Relaxed structures from a DFT study of the aqueous cleavage of the Hf-N bond of Hf(NH2)3-NHHf(NH2)3 (a cluster model of a nitrogen-rich nitride of Hf) by F⁻; 3 further explicit waters

They can include metastable forms and fragments. Learned potentials proposed many of the starting structures.

The reactants' complex (1 F, 19 H, 2 Hf, 7 N and 3 O atoms, charge -1, singlet), relaxed in B3LYP-D4 in a continuum of water:
32
pbc="F F F"
N 2.017 1.332 3.582
Hf 1.036 0.258 2.065
N -0.248 -1.352 2.613
N -0.972 1.562 2.888
N 0.411 1.326 0.174
Hf -0.961 0.19 -1.263
N -1.599 -1.353 -2.91
N 0.762 -1.629 -1.082
N 0.69 0.79 -2.874
F 0.148 -0.922 -4.952
O -2.183 1.504 -1.817
O -1.92 -0.723 0.285
O 2.442 -0.706 1.261
H 3.011 1.305 3.812
H 1.553 1.925 4.271
H -0.978 -1.264 -3.752
H 0.035 -2.332 2.566
H -1.807 1.333 2.344
H -0.86 2.578 2.833
H 1.263 1.602 -0.323
H -2.561 -1.203 -3.225
H -1.546 -2.326 -2.597
H 0.328 -2.511 -0.797
H 1.455 -1.399 -0.35
H 1.654 0.664 -2.556
H 0.61 1.768 -3.162
H -1.198 1.352 3.864
H 0.57 0.202 -3.731
H 1.282 -1.832 -1.938
H -1.402 -1.069 1.051
H -0.064 2.209 0.387
H -0.97 -1.28 3.331

The products' complex (1 F, 19 H, 2 Hf, 7 N and 3 O atoms, charge -1, singlet), relaxed in B3LYP-D4 in a continuum of water:
32
pbc="F F F"
N -0.308 0.117 -2.453
Hf 0.061 2.205 -2.077
N -1.19 3.594 -3.068
N -2.013 1.839 -0.704
N 0.776 2.782 -0.115
Hf 0.167 -0.95 1.803
N 0.514 -1.868 -0.345
N 2.273 -2.385 2.284
N -0.737 -3.2 2.113
F 0.176 -0.854 3.833
O -1.502 -0.206 1.364
O 1.497 0.495 1.333
O 1.666 2.408 -3.064
H 0.15 -0.379 -3.219
H -1.242 -0.286 -2.356
H 1.479 -2.166 -0.509
H -0.943 4.19 -3.858
H -2.328 2.688 -0.228
H -1.865 1.121 0.03
H 0.119 3.134 0.584
H 0.301 -1.136 -1.061
H -0.075 -2.673 -0.576
H 3.041 -1.768 2.558
H 2.618 -2.937 1.494
H -1.061 -3.335 3.075
H -0.077 -3.96 1.925
H -2.806 1.524 -1.268
H -1.548 -3.368 1.512
H 2.142 -3.041 3.058
H 1.257 1.304 0.791
H 1.627 3.339 -0.022
H -2.168 3.772 -2.837

An intermediate (1 F, 19 H, 2 Hf, 7 N and 3 O atoms, charge -1, singlet), relaxed in B3LYP-D4 in a continuum of water:
32
pbc="F F F"
N -1.406 -4.011 -1.432
Hf -0.741 -2.389 -0.268
N 1.236 -2.497 0.516
N 0.59 -1.699 -2.286
N -1.616 -0.399 -0.78
Hf -0.619 1.495 0.197
N -0.377 2.871 2.206
N 1.542 0.576 1.034
N 0.959 3.346 -0.21
F 0.433 1.114 -1.591
O -2.019 2.65 -0.358
O -1.39 0.418 1.861
O -1.724 -2.562 1.338
H -2.087 -4.727 -1.176
H -1.014 -4.264 -2.34
H -0.452 3.88 2.065
H 1.468 -2.779 1.469
H 0.721 -0.684 -2.175
H 0.117 -1.84 -3.181
H -2.594 -0.386 -0.482
H 0.503 2.71 2.702
H -1.122 2.601 2.853
H 1.49 -0.447 0.878
H 1.726 0.711 2.031
H 1.282 3.242 -1.174
H 1.795 3.348 0.38
H 1.516 -2.124 -2.377
H 0.545 4.277 -0.13
H 2.371 0.907 0.536
H -1.582 -0.528 1.728
H -1.63 -0.208 -1.784
H 2.08 -2.604 -0.049

An intermediate (1 F, 19 H, 2 Hf, 7 N and 3 O atoms, charge -1, singlet), relaxed in B3LYP-D4 in a continuum of water:
32
pbc="F F F"
N 2.719 -3.084 1.113
Hf 1.582 -1.315 1.081
N 2.577 0.516 1.554
N 2.706 -0.855 -1.118
N -0.138 -1.252 -0.344
Hf -1.08 0.849 -0.835
N -2.626 2.483 0.071
N -1.814 0.154 1.41
N -2.749 -0.321 -1.527
F 0.394 0.493 -2.293
O -1.509 2.275 -2.335
O 0.32 1.898 0.29
O 0.495 -1.477 2.618
H 2.694 -3.825 1.814
H 3.464 -3.304 0.451
H -2.244 3.001 0.866
H 2.583 0.942 2.481
H 2.05 -0.278 -1.663
H 3.591 -0.346 -1.061
H -0.882 -1.86 0.007
H -3.516 2.086 0.379
H -2.842 3.169 -0.655
H -2.664 -0.413 1.365
H -1.098 -0.417 1.887
H -3.08 -1.215 -1.162
H -3.461 0.022 -2.173
H 2.89 -1.693 -1.674
H -0.949 2.092 -3.103
H -2.022 0.929 2.042
H 1.11 1.506 0.728
H 0.103 -1.626 -1.264
H 3.396 0.864 1.053

A reactant or product on its own (13 H, 2 Hf and 7 N atoms, singlet), relaxed in B3LYP-D4 in a continuum of water:
22
pbc="F F F"
N -1.636 -1.747 -0.387
Hf -1.432 -0.371 1.144
N -0.614 -1.346 2.783
N -3.282 0.423 1.657
N -0.098 1.051 0.463
Hf 1.358 0.716 -0.966
N 2.168 -1.188 -0.769
N 0.54 0.934 -2.861
N 2.884 2.105 -0.796
H -1.476 -2.754 -0.355
H -1.847 -1.484 -1.351
H 0.381 -1.44 2.992
H -1.143 -1.744 3.56
H -3.407 1.201 2.308
H -4.195 0.182 1.27
H -0.136 1.984 0.888
H 3.156 -1.442 -0.781
H 1.62 -2.03 -0.587
H 0.81 0.411 -3.695
H -0.271 1.509 -3.093
H 3.25 2.737 -1.508
H 3.37 2.293 0.083

A reactant or product on its own (1 F, 6 H, 1 Hf and 3 N atoms, singlet), relaxed in B3LYP-D4 in a continuum of water:
11
pbc="F F F"
N 0.291 -0.633 -1.778
Hf -0.54 0.094 -0.05
N 0.479 1.81 0.432
N -0.115 -1.283 1.412
F -2.497 0.404 -0.243
H 1.098 -0.278 -2.291
H -0.125 -1.399 -2.313
H 1.148 1.955 1.189
H 0.318 2.704 -0.038
H 0.444 -2.133 1.324
H -0.501 -1.241 2.357

A reactant or product on its own (8 H, 1 Hf and 4 N atoms, singlet), relaxed in B3LYP-D4 in a continuum of water:
13
pbc="F F F"
N 0.935 1.834 -0.34
Hf -0.009 0.022 0.018
N 1.22 -1.167 1.173
N -1.858 0.226 0.938
N -0.283 -0.942 -1.795
H 1.897 2.078 -0.099
H 0.482 2.663 -0.729
H 1.636 -2.07 0.948
H 1.515 -0.899 2.115
H -2.183 -0.26 1.775
H -2.578 0.893 0.656
H -1.059 -1.564 -2.025
H 0.284 -0.812 -2.634
